Relaxed structures: Fd-3m LiZn(111) on P63/mmc Co(0001)

1 cell of LiZn(111) on 3 of Co(0001), with [1-10] along [1-100]; the film is strained by −0.6% and −0.6% in the plane and +0.3% along its normal. The learned potential PET-MAD placed the film on the substrate, for up to three pairs of terminations. DFT then relaxed up to 6 Å on each side of the interface, with the rest of the substrate held and the rest of the film rigid, and the same atoms of each slab alone.

The interface (18 Co, 8 Li and 8 Zn atoms), relaxed in r2SCAN+rVV10:
34
Lattice="0 4.2717 0 -3.6994 -2.1358 0 0 0 38.4" pbc="T T F"
Co -1.233 -0.712 6.839
Co -2.466 1.424 6.839
Co 0 1.424 6.839
Co -2.466 -1.424 8.841
Co -1.233 0.712 8.841
Co 0 2.848 8.841
Co -1.233 -0.712 10.842
Co -2.466 1.424 10.842
Co 0 1.424 10.842
Co -3.699 0.713 12.801
Co -1.23 0.712 12.799
Co -2.465 2.846 12.801
Co -3.693 -0.709 14.857
Co -1.236 -0.713 14.856
Co -2.457 1.413 14.857
Co -1.205 0.716 16.806
Co -2.47 2.817 16.797
Co -0.018 2.866 16.8
Zn -2.481 -0.016 18.78
Zn -1.237 2.139 18.986
Li -0.005 4.26 19.695
Li -2.463 -0.043 21.172
Li -1.232 2.088 21.811
Zn 0 4.216 22.832
Zn -2.434 -0.002 23.674
Li -1.201 2.134 24.554
Li -3.667 2.134 25.434
Zn -2.434 -0.002 26.314
Zn -1.202 2.134 27.216
Li -3.666 2.133 27.932
Li -2.431 -0.003 28.937
Zn -1.2 2.131 29.941
Zn -3.668 2.131 30.418
Li -2.434 -0.005 31.617

The strained slab of Fd-3m LiZn(111) alone (8 Li and 8 Zn atoms), relaxed in r2SCAN+rVV10:
16
Lattice="0 4.2717 0 -3.6994 -2.1358 0 0 0 26.88" pbc="T T F"
Li -2.463 -0.058 6.764
Zn -1.233 2.071 7.946
Zn -3.674 2.116 8.476
Li -2.457 -0.05 9.468
Li -1.241 2.054 10.435
Zn -0.012 4.183 11.162
Zn -2.45 -0.042 12.12
Li -1.217 2.094 13
Li -3.683 2.094 13.88
Zn -2.45 -0.042 14.76
Zn -1.218 2.094 15.663
Li -3.682 2.093 16.378
Li -2.447 -0.043 17.383
Zn -1.216 2.091 18.387
Zn -3.684 2.091 18.864
Li -2.45 -0.045 20.063
